Relaxed surfaces of Y3Ge4 (Cmcm)

Miller indices refer to the conventional cell with roughly a = 4.1 Å, b = 10.7 Å, c = 14.3 Å. A slab's termination, or an adsorbate's site, needn't be the most stable one. Unless it was free, the lattice is the bulk crystal's, which may come from another functional.

A (001) slab (16 Ge and 12 Y atoms), relaxed in r2SCAN:
28
Lattice="5.7121 0 0 2.8042 7.6148 0 0 0 29.5659" pbc="T T F"
Ge 0.397 0.156 8.197
Y 3.41 1.168 9.017
Ge 6.357 2.508 9.027
Ge 4.859 6.136 9.069
Y 1.922 5.212 9.161
Ge 2.114 2.934 11.126
Y 4.833 4.015 11.153
Ge 6.279 6.809 11.216
Y 0.531 0.24 11.256
Ge 6.175 2.478 13.215
Ge 4.82 6.106 13.217
Y 3.328 1.268 13.416
Y 1.929 5.089 13.385
Ge 0.328 0.144 14.399
Ge 3.93 3.663 15.167
Y 6.642 2.539 16.15
Y 5.134 6.333 16.181
Ge 2.242 5.316 16.349
Ge 3.795 1.33 16.351
Y 3.727 3.568 18.31
Ge 6.496 4.613 18.35
Ge 2.144 0.873 18.44
Y 7.942 7.407 18.413
Y 5.14 6.21 20.405
Ge 3.613 1.299 20.539
Y 6.56 2.639 20.549
Ge 2.203 5.286 20.497
Ge 3.862 3.651 21.369

A (021) slab (24 Ge and 18 Y atoms), relaxed in r2SCAN with the first 25 atoms held:
42
Lattice="4.0756 0 0 2.0378 15.2313 0 0 0 31.8748" pbc="T T F"
Ge 2.038 6.059 11.96
Y 4.076 3.793 12.148
Y 4.076 13.932 12.648
Ge 4.076 0.861 12.687
Ge 2.038 8.513 12.782
Ge 4.076 10.42 13.438
Ge 2.038 12.327 14.095
Ge 2.038 4.747 14.19
Y 4.076 6.908 14.229
Y 2.038 1.816 14.729
Ge 2.038 14.781 14.917
Y 2.038 9.762 15.612
Ge 4.076 3.739 15.937
Y 4.076 12.947 16.263
Ge 4.076 7.929 16.958
Y 2.038 5.662 17.146
Y 4.076 0.57 17.646
Ge 2.038 2.731 17.685
Ge 4.076 10.382 17.78
Ge 2.038 12.289 18.436
Ge 4.076 14.197 19.093
Ge 4.076 6.617 19.188
Y 2.038 8.777 19.227
Y 4.076 3.686 19.727
Ge 2.038 1.419 19.915
Y 2.038 12.073 7.761
Ge 4.076 14.174 7.799
Ge 4.076 10.436 9.127
Y 2.038 15.142 9.739
Ge 4.076 12.832 9.923
Y 4.076 7.949 10.807
Ge 2.038 1.699 11.222
Y 2.038 11.083 11.305
Ge 2.038 5.759 20.634
Y 4.076 11.63 20.585
Y 2.038 14.775 21.17
Ge 2.038 9.799 21.945
Y 4.076 7.562 22.113
Ge 2.038 12.24 22.972
Ge 4.076 13.707 23.186
Ge 2.038 8.478 24.09
Y 4.076 10.556 24.201
